Relaxed surfaces of BeFe4Si2B (I4/mcm)

Miller indices refer to the conventional cell with roughly a = 8.7 Å, c = 4.3 Å. A slab's termination, or an adsorbate's site, needn't be the most stable one. Unless it was free, the lattice is the bulk crystal's, which may come from another functional.

A (321) slab (10 B, 10 Be, 40 Fe and 20 Si atoms), relaxed in r2SCAN:
80
Lattice="6.5017 0 0 3.0188 11.789 0 0 0 23.9875" pbc="T T F"
Si 2.937 3.825 6.96
Fe 6.651 7.478 7.32
Si 1.789 0.285 7.393
B 5.537 5.779 7.541
Fe 1.157 2.539 7.634
Fe 5.264 9.645 7.601
Be 7.021 11.532 7.676
Fe 7.563 5.012 7.85
Fe 3.168 8.366 7.805
Si 5.614 1.356 7.893
Fe 5.103 3.797 7.904
Be 3.424 1.798 8.088
Si 7.579 9.484 8.086
B 4.895 7.341 8.236
Fe 3.552 5.671 8.287
Fe 2.975 10.85 8.326
Si 8.169 7.067 8.975
Be 2.693 3.418 9.301
B 4.106 9.337 9.463
Fe 5.433 11.015 9.549
Si 6.778 3.654 9.604
Fe 6.161 6.01 9.56
Fe 0.738 1.062 9.702
Fe 6.18 8.452 9.91
Fe 7.907 11.76 9.907
Fe 3.695 7.282 10.134
Si 4.294 4.791 10.239
Fe 4.97 2.37 10.309
Be 2.019 5.189 10.323
Fe 8.6 9.14 10.292
Si 2.885 1.406 10.529
B 3.453 10.847 10.47
Be 7.751 6.918 11.255
Si 6.702 10.342 11.409
B 6.128 0.933 11.551
Fe 0.974 2.623 11.565
Si 5.391 6.948 11.631
Fe 4.647 9.388 11.598
Fe 5.855 4.494 11.796
Fe 3.413 3.409 11.927
Fe 1.7 0.021 12.059
Fe 8.778 10.724 12.19
Fe 4.14 0.806 12.422
B 5.487 2.495 12.434
Fe 3.485 5.831 12.388
Si 2.741 8.271 12.355
Si 1.429 4.877 12.577
Be 6.883 8.301 12.731
Si 2.228 2.023 13.458
B 4.678 4.373 13.516
Fe 6.645 1.059 13.677
Fe 6.034 6.078 13.694
Be 6.113 10.03 13.663
Si 3.838 10.428 13.747
Fe 4.437 7.936 13.852
Fe 6.727 3.459 14.079
Fe 1.952 6.767 14.075
Fe 4.376 2.368 14.283
Fe 2.699 4.204 14.436
Fe 8.473 9.209 14.426
Si 7.855 11.565 14.383
B 4.025 5.882 14.523
Be 2.419 0.011 14.687
Si 6.464 8.152 15.011
Fe 5.157 4.369 15.659
B 3.236 7.877 15.75
Fe 4.58 9.547 15.699
Be 1.688 1.629 15.901
Si 7.055 5.734 15.899
Si 6 2.073 16.093
Fe 7.071 10.206 16.136
Fe 3.029 11.421 16.083
Fe 4.964 6.852 16.181
Be 1.111 3.686 16.309
Fe 3.955 0.89 16.352
Fe 2.868 5.574 16.385
B 2.595 9.439 16.445
Si 3.324 3.144 16.592
Fe 7.983 7.74 16.666
Si 5.195 11.393 17.027

A (101) slab (6 B, 6 Be, 24 Fe and 12 Si atoms), relaxed in r2SCAN with the first 18 atoms held:
48
Lattice="6.5017 0 0 -0.6966 6.4754 0 0 0 25.0742" pbc="T T F"
Fe 4.873 4.853 10.358
Fe 2.325 0.374 10.893
Si 5.598 2.828 11.284
Fe 0.846 4.308 11.438
Be 3.25 2.927 11.585
B -0.348 6.163 11.581
Fe 4.873 0.648 11.732
Si 2.903 5.215 11.891
Fe 0.846 1.725 12.282
Fe 4.959 4.751 12.792
Si 2.903 1.261 13.183
Fe 0.932 5.828 13.342
B 6.153 0.312 13.493
Be 2.556 3.549 13.489
Fe 4.959 2.167 13.636
Si 0.207 3.647 13.79
Fe 3.48 6.102 14.181
Fe 0.932 1.623 14.716
Fe 2.939 5.659 7.166
Si 0.414 1.622 7.482
Be 4.687 1.499 7.74
Fe 2.135 3.138 7.703
Si 4.302 3.933 7.892
Fe 5.595 5.914 7.901
B 1.051 4.997 7.988
Fe 2.235 0.513 8.443
Fe -0.131 3.542 8.832
Si 4.282 0.051 9.41
Be 3.97 2.38 9.613
Fe 2.382 4.547 9.587
B 0.359 5.54 9.682
Fe 6.346 0.93 9.817
Si 1.572 2.411 10.006
Si 4.234 4.065 15.068
Fe -0.541 5.545 15.257
B 5.446 0.935 15.393
Fe 3.423 1.928 15.487
Be 1.835 4.095 15.461
Si 1.523 6.424 15.664
Fe 5.937 2.933 16.242
Fe 3.57 5.962 16.631
B 4.754 1.478 17.086
Fe 0.21 0.561 17.173
Si 1.503 2.542 17.183
Be 1.118 4.977 17.334
Fe 3.67 3.338 17.371
Si 5.391 4.853 17.592
Fe 2.867 0.816 17.909

A (110) slab (4 B, 4 Be, 16 Fe and 8 Si atoms, net moment 2 μB), relaxed in r2SCAN with the first 13 atoms held:
32
Lattice="4.2563 0 0 2.1282 6.1436 0 0 0 25.0916" pbc="T T F"
B 1.064 0 10.148
B 3.192 0 10.148
Fe 4.256 1.723 11.013
Fe 4.256 4.42 11.013
Si 2.128 3.072 11.145
Fe 2.128 0.896 11.866
Fe 2.128 5.248 11.866
Si 4.256 0.956 13.225
Be 1.068 3.072 13.225
Be 3.188 3.072 13.225
Si 4.256 5.187 13.225
Fe 2.128 0.896 14.584
Fe 2.128 5.248 14.584
Si 2.128 1.063 6.974
Si 2.128 5.081 6.974
Be 1.105 3.072 7.348
Be 3.152 3.072 7.348
Fe 4.256 0.914 8.28
Fe 4.256 5.23 8.28
Si 4.256 3.072 9.226
Fe 2.128 1.715 9.29
Fe 2.128 4.429 9.29
Si 2.128 3.072 15.302
Fe 4.256 1.786 15.435
Fe 4.256 4.357 15.435
B 1.064 0 16.23
B 3.192 0 16.23
Fe 2.128 1.688 17.177
Fe 2.128 4.456 17.177
Si 4.256 3.072 17.566
Fe 4.256 0.7 18.01
Fe 4.256 5.444 18.01

A (001) slab (10 B, 10 Be, 40 Fe and 20 Si atoms), relaxed in r2SCAN with the first 20 atoms held:
80
Lattice="8.6966 0 0 -0.0164 8.6966 0 0 0 24.7768" pbc="T T F"
B 0 0 11.322
Be 4.348 0 11.318
Be -0.008 4.348 11.326
B 4.34 4.348 11.322
Fe 1.83 0.608 12.386
Si 5.843 1.497 12.386
Fe 8.113 1.848 12.386
Fe 3.735 2.517 12.386
Si 1.464 2.879 12.386
Fe 6.189 3.768 12.386
Fe 2.491 4.929 12.386
Si 7.216 5.818 12.386
Fe 4.945 6.18 12.386
Fe 0.567 6.848 12.386
Si 2.837 7.199 12.386
Fe 6.85 8.088 12.386
Be -0.008 4.348 13.447
B 0 0 13.451
Be 4.348 0 13.454
B 4.34 4.348 13.451
Be -0.008 4.348 7.13
Si 1.475 2.868 7.762
Si 7.205 5.829 7.761
Si 5.818 1.473 7.901
Si 2.861 7.224 7.901
Fe 1.875 0.592 8.22
Fe 8.104 1.903 8.222
Fe 3.752 2.472 8.22
Fe 6.243 3.76 8.221
Fe 2.436 4.937 8.222
Fe 4.928 6.225 8.22
Fe 0.575 6.795 8.221
Fe 6.805 8.105 8.22
Be 4.348 0 8.828
B 0 0 9.105
B 4.34 4.349 9.105
Be -0.009 4.349 9.211
Fe 6.899 0.603 10.247
Fe 0.633 1.86 10.235
Fe 4.946 2.552 10.247
Fe 2.482 3.712 10.235
Fe 6.199 4.985 10.235
Fe 3.734 6.145 10.247
Fe 8.047 6.837 10.235
Fe 1.781 8.094 10.247
Si 2.926 1.42 10.25
Si 5.754 7.277 10.251
Si 7.229 2.886 10.351
Si 1.451 5.811 10.351
Fe 6.846 0.586 14.486
Fe 0.618 1.879 14.52
Fe 4.93 2.499 14.486
Si 7.197 2.854 14.507
Fe 2.463 3.727 14.52
Fe 6.218 4.97 14.52
Si 1.483 5.842 14.507
Fe 3.75 6.198 14.486
Fe 8.062 6.818 14.52
Fe 1.834 8.11 14.486
Si 2.905 1.44 14.58
Si 5.775 7.256 14.58
B 0 0 15.404
B 4.34 4.348 15.404
Be -0.005 4.346 15.551
Be 4.348 0 15.926
Fe 1.792 0.545 16.595
Fe 3.798 2.555 16.595
Fe 4.882 6.141 16.595
Fe 6.888 8.151 16.595
Si 5.882 1.537 16.662
Fe 8.155 1.871 16.664
Fe 6.211 3.81 16.664
Fe 2.468 4.887 16.664
Fe 0.526 6.826 16.664
Si 2.798 7.16 16.662
Si 1.497 2.846 16.797
Si 7.185 5.849 16.796
B 0 0 17.212
B 4.34 4.348 17.212
Be -0.008 4.348 17.597

A (211) slab (8 B, 8 Be, 32 Fe and 16 Si atoms), relaxed in r2SCAN:
64
Lattice="6.5017 0 0 -2.0898 8.6186 0 0 0 25.223" pbc="T T F"
Fe 5.101 3.579 7.137
Fe 4.453 6.016 7.285
Fe 0.049 7.418 7.405
Si 1.595 1.164 7.736
B -0.255 5.274 7.812
Si 2.363 6.968 7.777
Be 3.892 0.454 7.898
Si 2.87 4.497 7.964
Fe 0.867 3.417 8.307
Fe 4.333 8.202 8.42
Si 5.579 1.834 8.575
Be 3.293 2.187 8.995
B -0.987 6.498 9.095
Fe 4.963 4.364 9.318
Fe 1.056 5.604 9.376
Fe 0.22 8.25 9.593
Fe 3.43 6.172 9.919
Fe 4.866 0.2 10.157
Fe 0.781 1.44 10.162
Be 2.586 3.784 10.218
B -1.75 7.921 10.525
Si 0.235 3.846 10.712
Si 2.878 1.489 11.173
Fe 4.973 2.429 11.154
Fe -0.552 6.2 11.186
Si 1.508 7.218 11.188
Si 4.199 4.782 11.653
B 6.147 0.701 11.91
Be 1.88 5.029 11.873
Fe 3.57 7.179 12.169
Fe -0.457 8.415 12.2
Fe 0.94 2.399 12.418
Fe 4.172 0.412 12.798
Fe 3.48 3.015 13.017
Fe -0.548 4.25 13.047
B 5.467 2.11 13.307
Be 1.143 6.4 13.344
Si -1.176 6.647 13.563
Si 2.235 1.322 14.043
Si 1.515 4.212 14.029
Fe 3.575 5.23 14.031
Fe 0.14 0.382 14.062
Si 2.788 7.584 14.505
B 4.773 3.509 14.692
Be 0.436 7.645 14.999
Fe 4.331 1.371 15.055
Fe 0.247 2.611 15.06
Fe -0.407 5.258 15.298
Fe 2.802 3.179 15.624
Fe 1.966 5.825 15.84
Fe 4.562 7.066 15.899
B 4.01 4.931 16.122
Be 1.82 0.624 16.222
Si 6.035 0.977 16.641
Fe 5.191 3.228 16.797
Fe 2.155 8.013 16.91
Be 1.22 2.358 17.318
Si 0.153 6.934 17.253
Si 0.659 4.463 17.441
B 3.277 6.156 17.405
Si 3.517 1.647 17.481
Fe 2.973 4.012 17.812
Fe 5.071 5.414 17.932
Fe 4.424 7.851 18.08

A (310) slab (8 B, 8 Be, 32 Fe and 16 Si atoms, net moment 0.8 μB), relaxed in r2SCAN with the first 27 atoms held:
64
Lattice="4.2563 0 0 2.1282 13.7427 0 0 0 25.8538" pbc="T T F"
Be 1.068 1.368 10.769
Be 3.188 1.368 10.769
Fe 4.256 9.833 10.939
Fe 2.128 3.922 11.009
Fe 2.128 10.955 11.331
Si 2.128 8.686 11.661
Si 2.128 13.219 11.717
Fe 4.256 3.564 12.143
B 1.064 5.493 12.145
B 3.192 5.493 12.145
Fe 4.256 7.421 12.147
Si 2.128 2.3 12.629
Si 4.256 11.509 12.573
Fe 2.128 0.031 12.959
Fe 2.128 7.064 13.281
Fe 4.256 1.153 13.351
Be 3.188 9.618 13.521
Be 5.324 9.618 13.521
Fe 2.128 4.34 13.691
Fe 2.128 12.172 13.761
Fe 4.256 5.462 14.083
Si 4.256 3.193 14.413
Si 4.256 7.726 14.468
B 1.064 0 14.897
B 3.192 0 14.897
Fe 2.128 1.929 14.899
Fe 4.256 11.814 14.894
Si 2.128 8.528 7.035
Si 2.128 13.098 7.022
Fe 2.128 10.787 7.59
Fe 4.256 11.955 7.863
Fe 4.256 9.331 8.071
Be 1.107 6.91 8.281
Be 3.149 6.91 8.281
Fe 4.256 1.373 8.399
Si 2.128 0.334 8.697
Fe 2.128 2.595 8.856
Si 2.128 4.952 8.855
Fe 2.128 8.984 9.403
B 3.262 10.901 9.416
B 5.25 10.901 9.416
Fe 2.128 12.856 9.394
Si 4.256 3.331 9.641
Si 4.256 7.835 9.93
Fe 4.256 5.537 10.18
Fe 4.256 12.517 10.52
Fe 2.128 6.654 10.605
Si 2.128 6.013 15.291
Si 2.128 10.575 15.363
Fe 2.128 8.307 15.536
Fe 4.256 9.517 15.991
Fe 4.256 1.582 16.191
Be 1.069 4.195 16.193
Be 3.187 4.195 16.192
Fe 2.128 12.617 16.454
Fe 4.256 6.726 16.557
Fe 2.128 0.104 16.762
Si 2.128 2.402 17.248
Si 4.256 11.487 17.445
B 2.992 8.214 17.477
B 5.52 8.214 17.477
Fe 2.128 6.278 17.571
Fe 2.128 10.126 17.583
Fe 4.256 9.279 18.603

A (110) slab (4 B, 4 Be, 16 Fe and 8 Si atoms), relaxed in r2SCAN:
32
Lattice="4.2563 0 0 2.1282 6.1436 0 0 0 26.4504" pbc="T T F"
Si 4.272 1.059 7.008
Be 4.036 3.166 7.604
Fe 2.137 0.71 8.388
Fe 2.149 5.365 8.417
Si 2.028 3.059 8.906
Fe 4.254 1.653 9.336
Fe 4.259 4.507 9.319
B 1.059 0.006 10.193
B 3.205 0.001 10.188
Fe 2.125 1.782 10.991
Fe 2.126 4.377 10.995
Si 4.247 3.071 11.128
Fe 4.254 0.9 11.886
Fe 4.254 5.241 11.883
Si 2.126 0.974 13.219
Be 3.204 3.074 13.235
Be 5.306 3.074 13.214
Si 2.128 5.173 13.23
Fe 4.256 0.906 14.565
Fe 4.256 5.248 14.563
Si 4.263 3.076 15.32
Fe 2.128 1.77 15.454
Fe 2.129 4.366 15.457
B 3.178 0.002 16.26
B 3.195 6.141 16.256
Fe 4.252 1.641 17.13
Fe 4.257 4.494 17.114
Si 2.222 3.088 17.542
Fe 2.106 0.782 18.032
Fe 2.118 5.438 18.061
Be 4.466 2.981 18.845
Si 4.24 5.089 19.442

A (310) slab (8 B, 8 Be, 32 Fe and 16 Si atoms), relaxed in r2SCAN:
64
Lattice="4.2563 0 0 2.1282 13.7427 0 0 0 25.1466" pbc="T T F"
Fe 2.126 12.587 7.489
Fe 2.126 4.057 7.631
Be 4.225 9.787 7.595
Si 4.253 2.947 7.9
Si 4.176 7.623 7.854
Fe 4.256 5.271 7.998
Fe 2.125 1.824 8.434
Fe 4.246 11.726 8.537
B 3.411 13.593 8.625
B 5.092 13.591 8.623
Si 2.125 6.122 8.665
Si 2.111 10.483 8.661
Fe 4.252 1.173 9.421
Fe 2.13 8.252 9.408
Fe 4.254 9.277 9.783
Be 1.063 4.228 9.902
Be 3.191 4.242 9.904
Fe 4.263 6.74 10.102
Fe 2.124 12.424 10.162
Fe 4.254 13.595 10.595
Si 2.133 2.211 10.661
Si 4.254 11.335 10.767
Fe 2.132 6.296 11.186
Fe 2.127 10.184 11.235
B 3.144 8.209 11.31
B 5.374 8.21 11.306
Si 4.253 0.512 11.622
Si 4.26 5.108 11.71
Fe 4.259 2.808 11.85
Fe 2.131 3.921 12.301
Fe 4.258 9.719 12.393
Be 3.201 12.38 12.578
Be 5.313 12.373 12.577
Fe 2.127 1.291 12.761
Fe 4.255 7.09 12.854
Fe 2.126 8.202 13.304
Si 2.125 5.902 13.444
Si 2.132 10.497 13.533
B 1.011 2.8 13.848
B 3.241 2.801 13.844
Fe 4.258 0.827 13.92
Fe 4.253 4.714 13.968
Si 4.26 13.418 14.387
Si 4.252 8.8 14.493
Fe 4.26 11.158 14.559
Fe 2.133 12.328 14.993
Fe 2.122 4.271 15.053
Be 1.066 6.783 15.253
Be 3.194 6.768 15.25
Fe 2.131 1.734 15.371
Fe 4.255 2.758 15.746
Fe 2.133 9.838 15.734
Si 4.276 0.527 16.493
Si 4.26 4.888 16.489
B 3.422 11.162 16.532
B 5.102 11.16 16.53
Fe 4.268 13.027 16.618
Fe 4.26 9.186 16.719
Fe 2.129 5.739 17.157
Si 2.214 3.387 17.301
Si 2.132 8.063 17.254
Fe 4.259 6.954 17.523
Be 2.159 1.223 17.56
Fe 2.132 12.167 17.665

A (001) slab (10 B, 10 Be, 40 Fe and 20 Si atoms, net moment 0.5 μB), relaxed in r2SCAN:
80
Lattice="8.6966 0 0 -0.0164 8.6966 0 0 0 24.7808" pbc="T T F"
Be 3.836 8.167 7.183
B -0.006 8.694 7.568
Si 2.914 1.463 7.881
Si 5.785 7.226 7.902
Si 7.23 2.843 8.031
Fe 6.879 0.568 8.144
Si 1.476 5.87 8.12
Fe 3.784 6.058 8.094
Fe 1.825 8.129 8.119
Fe 0.604 1.809 8.176
Fe 4.898 2.671 8.151
Fe 6.204 4.895 8.247
Fe 8.094 6.897 8.186
Fe 2.469 3.794 8.251
Be 8.679 4.342 8.894
Be 4.448 0.122 9.137
B 4.338 4.373 9.31
B 0.027 0.006 9.386
Fe 1.912 0.635 10.246
Fe 3.748 2.469 10.247
Si 1.45 2.918 10.245
Si 7.252 5.81 10.237
Fe 4.954 6.251 10.23
Si 2.855 7.219 10.205
Fe 6.798 8.092 10.245
Si 5.866 1.518 10.296
Fe 8.125 1.873 10.28
Fe 6.175 3.78 10.3
Fe 2.533 4.951 10.303
Fe 0.584 6.857 10.29
B 0.014 0.015 11.328
Be 0.006 4.371 11.284
B 4.352 4.37 11.321
Be 4.324 8.684 11.306
Fe 6.879 0.593 12.39
Si 2.908 1.475 12.39
Fe 0.634 1.857 12.39
Fe 4.938 2.549 12.39
Si 7.218 2.866 12.39
Fe 2.491 3.739 12.39
Fe 6.219 4.987 12.39
Si 1.496 5.863 12.39
Fe 3.773 6.199 12.39
Fe 8.073 6.865 12.39
Si 5.805 7.252 12.39
Fe 1.843 8.134 12.39
B 0.014 0.015 13.452
Be 0.006 4.371 13.496
B 4.352 4.37 13.46
Be 4.324 8.684 13.475
Fe 1.912 0.635 14.535
Si 5.866 1.518 14.485
Fe 8.125 1.873 14.501
Fe 3.748 2.469 14.534
Si 1.45 2.918 14.536
Fe 6.175 3.78 14.48
Fe 2.533 4.951 14.478
Si 7.252 5.81 14.543
Fe 0.584 6.857 14.491
Fe 6.798 8.092 14.536
Fe 4.954 6.251 14.551
Si 2.855 7.219 14.575
B 0.027 0.006 15.395
B 4.338 4.373 15.471
Be 4.448 0.122 15.644
Be 8.679 4.342 15.887
Fe 2.469 3.794 16.53
Fe 6.204 4.895 16.534
Fe 6.879 0.568 16.637
Fe 0.604 1.809 16.605
Fe 4.898 2.671 16.63
Fe 8.094 6.897 16.595
Si 7.23 2.843 16.75
Si 1.476 5.87 16.661
Fe 3.784 6.058 16.686
Fe 1.825 8.129 16.662
Si 2.914 1.463 16.9
Si 5.785 7.226 16.878
B -0.006 8.694 17.213
Be 3.836 8.167 17.597

A (301) slab (10 B, 10 Be, 40 Fe and 20 Si atoms), relaxed in r2SCAN:
80
Lattice="8.6966 0 0 -4.3401 7.7246 0 0 0 26.0867" pbc="T T F"
Si 1.438 3.418 7.132
Fe 3.722 3.99 7.514
Fe 2.545 1.349 7.663
B 4.298 0.243 7.815
Fe -1.71 6.608 7.753
Be 0.06 0.537 7.89
Si 7.288 2.126 8.032
Si 5.98 4.288 7.96
Fe -0.399 4.444 8.211
B 0.261 6.396 8.392
Fe 4.989 2.086 8.497
Fe 1.975 7.585 8.48
Be 4.267 6.221 8.659
Fe 2.015 5.062 8.862
Fe 0.645 2.464 9.175
Si 2.919 2.739 9.423
Si 1.487 0.068 9.451
Fe 3.782 0.402 9.89
Be 4.471 4.405 9.905
Fe -1.924 5.557 9.921
Fe 6.826 3.118 10.158
B -0.015 4.142 10.229
Fe 8.146 0.713 10.354
Si 5.885 0.853 10.583
Fe 0.608 6.143 10.65
Si 2.949 6.148 10.635
Fe 1.847 3.842 11.135
Be 4.35 2.655 11.24
Fe 1.896 1.405 11.345
B 0.009 2.602 11.285
Fe -3.667 6.687 11.526
Si -1.361 6.861 11.823
Si 5.802 4.33 11.85
Fe -0.608 4.565 12.206
B 0.009 0.901 12.428
Be 4.361 0.865 12.384
Fe 6.828 2.089 12.365
Fe 2.475 7.383 12.542
Fe 3.768 4.961 12.708
Si 1.489 5.107 13.003
Si 2.868 2.616 13.084
Fe 0.589 2.762 13.38
Fe 1.882 0.34 13.545
Fe -2.471 5.634 13.722
B 4.348 6.823 13.66
Be -0.003 6.858 13.702
Fe 4.965 3.158 13.881
Si -1.445 3.394 14.237
Si 5.718 0.863 14.264
Fe 8.023 1.037 14.561
Fe 2.461 6.318 14.742
Be 0.007 5.069 14.847
B 4.348 5.122 14.802
Fe 2.511 3.881 14.952
Fe 3.749 1.581 15.439
Si 1.408 1.575 15.453
Si -1.527 6.871 15.504
Fe -3.789 7.011 15.733
B 4.372 3.582 15.858
Fe -2.468 4.606 15.929
Fe 6.281 2.167 16.166
Be -0.114 3.319 16.182
Fe 0.575 7.321 16.197
Si 2.87 7.656 16.636
Si 1.438 4.985 16.664
Fe 3.712 5.26 16.912
Fe 2.341 2.662 17.225
Be 0.089 1.503 17.43
Fe 2.382 0.14 17.607
Fe -0.632 5.639 17.591
B 4.095 1.329 17.697
Fe 4.756 3.28 17.876
Si -1.623 3.436 18.127
Si -2.932 5.598 18.055
Be 4.296 7.186 18.197
Fe 6.067 1.116 18.333
B 0.06 7.481 18.272
Fe 1.812 6.374 18.424
Fe 0.634 3.735 18.574
Si 2.919 4.306 18.956

A (001) slab (10 B, 10 Be, 40 Fe and 20 Si atoms, net moment 0.1 μB), relaxed in r2SCAN with the first 32 atoms held:
80
Lattice="8.6966 0 0 -0.0164 8.6966 0 0 0 23.7206" pbc="T T F"
B 0 0 10.262
Be 4.348 0 10.266
Be -0.008 4.348 10.258
B 4.34 4.348 10.262
Fe 6.847 0.58 11.326
Si 2.876 1.469 11.326
Fe 0.605 1.831 11.326
Fe 4.924 2.5 11.326
Si 7.194 2.851 11.326
Fe 2.51 3.74 11.326
Fe 6.17 4.956 11.326
Si 1.486 5.845 11.326
Fe 3.756 6.196 11.326
Fe 8.075 6.865 11.326
Si 5.804 7.227 11.326
Fe 1.833 8.116 11.326
B 0 0 12.39
Be 4.348 0 12.386
Be -0.008 4.348 12.394
B 4.34 4.348 12.39
Fe 1.83 0.608 13.454
Si 5.843 1.497 13.454
Fe 8.113 1.848 13.454
Fe 3.735 2.517 13.454
Si 1.464 2.879 13.454
Fe 6.189 3.768 13.454
Fe 2.491 4.929 13.454
Si 7.216 5.818 13.454
Fe 4.945 6.18 13.454
Fe 0.567 6.848 13.454
Si 2.837 7.199 13.454
Fe 6.85 8.088 13.454
Si 2.852 1.493 6.845
Si 5.828 7.204 6.847
Si 7.19 2.847 6.986
Si 1.49 5.849 6.986
Fe 7.024 0.513 7.083
Fe 4.857 2.676 7.083
Fe 3.824 6.02 7.083
Fe 1.656 8.183 7.083
Fe 0.547 1.88 7.198
Fe 2.461 3.798 7.198
Fe 6.22 4.899 7.2
Fe 8.133 6.815 7.2
Be 4.348 0.001 7.839
Be -0.009 4.349 7.82
B 0.001 0.001 8.262
B 4.339 4.348 8.262
Si 5.814 1.469 9.097
Si 2.866 7.228 9.097
Fe 1.887 0.628 9.176
Fe 8.081 1.817 9.244
Fe 3.716 2.46 9.176
Si 1.425 2.918 9.196
Fe 6.155 3.737 9.244
Fe 2.522 4.96 9.244
Si 7.254 5.78 9.2
Fe 4.963 6.236 9.178
Fe 0.599 6.883 9.244
Fe 6.793 8.071 9.178
B 4.342 4.341 14.364
B -0.009 8.694 14.364
Be 8.646 4.39 14.547
Be 4.334 8.694 14.479
Fe 6.862 0.563 15.577
Fe 0.568 1.819 15.603
Fe 4.924 2.488 15.583
Fe 2.522 3.776 15.603
Fe 6.181 4.912 15.58
Fe 3.773 6.182 15.577
Fe 8.119 6.854 15.58
Fe 1.845 8.116 15.583
Si 2.856 1.49 15.729
Si 5.815 7.216 15.728
Si 7.225 2.86 15.807
Si 1.477 5.815 15.807
B 4.352 4.334 16.167
B -0.002 8.685 16.167
Be 4.337 0.011 16.528
Be 0.387 3.954 16.567
